Relaxed structures: Fm-3m Ag(110) on I-42d MgGeAs2(110)

4 cells of Ag(110) on 1 of MgGeAs2(110), with [1-11] along [1-11]; the film is strained by +2.9% and −4.1% in the plane and +0.0% along its normal. The learned potential PET-MAD placed the film on the substrate, for up to three pairs of terminations. DFT then relaxed up to 6 Å on each side of the interface, with the rest of the substrate held and the rest of the film rigid, and the same atoms of each slab alone.

The strained slab of Fm-3m Ag(110) alone (Ag32), relaxed in r2SCAN+rVV10:
32
Lattice="6.9503 0 0 -1.8666 6.695 0 0 0 23.04" pbc="T T F"
Ag 1.175 1.209 6.562
Ag 5.918 2.88 6.563
Ag 3.718 4.559 6.563
Ag 1.516 6.236 6.563
Ag 5.754 0.374 7.88
Ag 3.549 2.049 7.879
Ag 1.344 3.722 7.866
Ag -0.858 5.394 7.871
Ag 1.178 1.214 9.382
Ag 5.926 2.889 9.384
Ag 3.718 4.56 9.384
Ag 1.512 6.23 9.382
Ag 5.753 0.378 10.794
Ag 3.55 2.05 10.795
Ag 1.346 3.724 10.796
Ag -0.859 5.399 10.797
Ag 1.176 1.215 12.245
Ag 5.922 2.888 12.245
Ag 3.718 4.562 12.245
Ag 1.514 6.236 12.245
Ag 5.755 0.375 13.663
Ag 3.551 2.049 13.663
Ag 1.347 3.722 13.663
Ag -0.858 5.396 13.663
Ag 1.177 1.21 15.165
Ag 5.923 2.884 15.165
Ag 3.719 4.557 15.165
Ag 1.515 6.231 15.165
Ag 5.753 0.372 16.478
Ag 3.548 2.046 16.478
Ag 1.344 3.719 16.478
Ag -0.86 5.393 16.478
